Relaxed point defects in K5Hf4Au3O12 (C2/m)

Each is one defect in a periodic cell, named by the atoms that it adds and removes. Nearby atoms may have rearranged, and its site needn't be the most stable one. Unless it was free, the lattice is the bulk crystal's, which may come from another functional.

One K vacancy (Au24Hf32K39O96, charge -1), relaxed in r2SCAN:
191
Lattice="-11.6482 -10.1668 -0.07 11.6482 -10.1668 0.07 0.052 -10.1668 12.4479" pbc="T T T"
K -0.002 -16.814 0
K -2.918 -15.264 -0.003
K -0.001 -13.737 0
K 5.861 -13.714 0.045
K 2.953 -11.68 0.025
K -5.975 -10.166 0.049
K 0 -10.167 0
K 2.952 -8.653 0.024
K 0.001 -6.596 0
K 5.862 -6.619 0.045
K -2.918 -5.068 -0.003
K 0.002 -3.519 0
K 9.011 -11.638 0.158
K 9.009 -8.698 0.157
O -9.547 -13.252 1.848
O 2.099 -17.25 1.918
O -3.711 -17.25 1.905
O -7.121 -15.25 1.911
O -3.727 -13.252 1.903
O 2.109 -13.254 1.921
O -6.637 -12.159 1.889
O -0.81 -12.153 1.909
O 5.023 -12.161 1.948
O -4.235 -10.167 1.933
O -6.637 -8.175 1.888
O -0.808 -8.181 1.907
O 5.024 -8.174 1.947
O -3.727 -7.083 1.903
O 2.108 -7.082 1.921
O 1.561 -20.334 1.965
O -0.824 -18.277 1.967
O 4.526 -15.252 1.981
O -1.307 -15.234 1.97
O 7.939 -13.253 1.975
O 10.826 -12.226 2.038
O 1.621 -10.168 1.965
O 7.464 -10.168 2.019
O -1.306 -5.101 1.97
Hf -10.717 -11.848 2.934
Hf 0.93 -18.654 3.004
Hf 3.851 -16.955 3.036
Hf 3.87 -13.559 3.04
Hf -7.797 -13.547 2.967
Hf -1.962 -13.543 3.018
Hf -4.878 -11.862 3.006
Hf 0.956 -11.861 3.023
Hf -4.878 -8.472 3.006
Hf 0.956 -8.475 3.023
Hf -1.962 -6.791 3.016
Hf 3.869 -6.776 3.04
Hf -1.961 -16.927 3.053
Hf 9.688 -13.575 3.124
Hf 6.784 -11.86 3.06
Hf 6.784 -8.476 3.06
K -2.009 -20.334 3.824
K 0.917 -15.252 3.827
K -4.918 -15.247 3.807
K -7.836 -10.167 3.77
K -1.995 -10.167 3.82
K 3.833 -10.166 3.841
K 0.917 -5.082 3.827
K 6.731 -15.255 3.877
O -9.067 -12.387 4.146
O -0.317 -23.203 4.238
O 0.552 -20.334 4.244
O -3.242 -18.107 4.209
O 2.58 -18.114 4.215
O -6.143 -17.474 4.172
O -0.318 -17.465 4.238
O 5.495 -17.472 4.248
O -8.162 -15.25 4.177
O 3.486 -15.252 4.247
O -2.351 -15.223 4.243
O -6.152 -13.029 4.179
O -0.315 -13.024 4.2
O 5.506 -13.029 4.243
O -3.235 -12.379 4.203
O 2.596 -12.389 4.216
O -5.265 -10.167 4.208
O 0.575 -10.168 4.234
O -3.235 -7.955 4.203
O 2.595 -7.945 4.217
O -0.315 -7.311 4.199
O 9.298 -15.279 4.313
O 8.407 -12.394 4.279
O 6.394 -10.168 4.277
Au 0.026 -23.266 6.24
Au -2.889 -22.494 6.22
Au 2.934 -22.481 6.23
Au 0.014 -20.334 6.227
Au -2.891 -18.174 6.22
Au 2.933 -18.184 6.23
Au -5.798 -17.407 6.189
Au 0.025 -17.403 6.239
Au 2.95 -15.262 6.227
Au -8.699 -15.238 6.157
Au -2.898 -15.239 6.221
Au -5.798 -13.096 6.189
Au 0.027 -13.097 6.21
Au -2.881 -12.316 6.218
Au 2.943 -12.326 6.228
Au -5.798 -10.167 6.189
Au 0.038 -10.166 6.221
Au -2.881 -8.019 6.218
Au 2.942 -8.006 6.228
Au 0.026 -7.234 6.209
Au 5.85 -17.404 6.259
Au 8.751 -15.262 6.291
Au 5.851 -13.093 6.259
Au 5.85 -10.167 6.259
O -9.246 -15.221 8.135
O 0.368 -23.189 8.249
O -2.543 -22.555 8.232
O 3.287 -22.545 8.245
O -6.342 -20.332 8.171
O -0.523 -20.333 8.214
O 5.317 -20.333 8.24
O -8.355 -18.106 8.17
O -2.544 -18.111 8.232
O 3.287 -18.121 8.245
O -5.454 -17.472 8.205
O 0.368 -17.476 8.249
O 2.403 -15.278 8.205
O -3.434 -15.249 8.202
O -5.443 -13.028 8.2
O 0.37 -13.035 8.211
O -2.527 -12.386 8.233
O 3.294 -12.393 8.24
O -0.499 -10.166 8.204
O 0.369 -7.297 8.21
O 9.12 -18.113 8.303
O 6.205 -17.471 8.27
O 8.214 -15.25 8.272
O 6.195 -13.026 8.276
K -0.865 -25.418 8.621
K -3.78 -20.334 8.607
K 2.047 -20.334 8.628
K 4.971 -15.253 8.642
K -6.678 -15.245 8.571
K -0.864 -15.248 8.622
K 2.062 -10.166 8.623
K 7.889 -20.333 8.678
Hf -9.635 -16.925 9.324
Hf -3.817 -23.724 9.408
Hf 2.014 -23.709 9.432
Hf -6.731 -22.024 9.388
Hf -0.903 -22.025 9.425
Hf 4.931 -22.028 9.442
Hf -6.732 -18.64 9.388
Hf -0.904 -18.64 9.425
Hf 4.931 -18.638 9.443
Hf 2.015 -16.957 9.431
Hf -3.817 -16.941 9.408
Hf 2.014 -13.574 9.395
Hf -3.798 -13.545 9.412
Hf -0.877 -11.847 9.444
Hf 10.77 -18.652 9.514
Hf 7.849 -16.954 9.482
O -7.411 -20.332 10.429
O -10.774 -18.274 10.411
O 1.358 -25.4 10.478
O -2.056 -23.418 10.527
O 3.78 -23.418 10.545
O -4.971 -22.326 10.502
O 0.861 -22.319 10.541
O -1.569 -20.332 10.483
O 4.287 -20.333 10.515
O -4.971 -18.34 10.5
O 0.862 -18.347 10.54
O -7.887 -17.248 10.473
O -2.056 -17.246 10.527
O 3.779 -17.248 10.545
O 1.36 -15.266 10.478
O 7.174 -15.25 10.537
O -4.474 -15.248 10.467
O -2.047 -13.25 10.53
O 3.764 -13.251 10.543
O 0.877 -12.223 10.481
O -1.508 -10.166 10.484
O 6.69 -22.326 10.56
O 6.69 -18.341 10.56
O 9.599 -17.249 10.601
K -8.956 -21.802 12.292
K -8.96 -18.863 12.29
K -5.81 -23.882 12.404
K -2.9 -21.847 12.424
K 6.027 -20.334 12.399
K -2.901 -18.82 12.423
K -5.809 -16.786 12.403
K 2.97 -25.433 12.452
K 2.971 -15.237 12.452
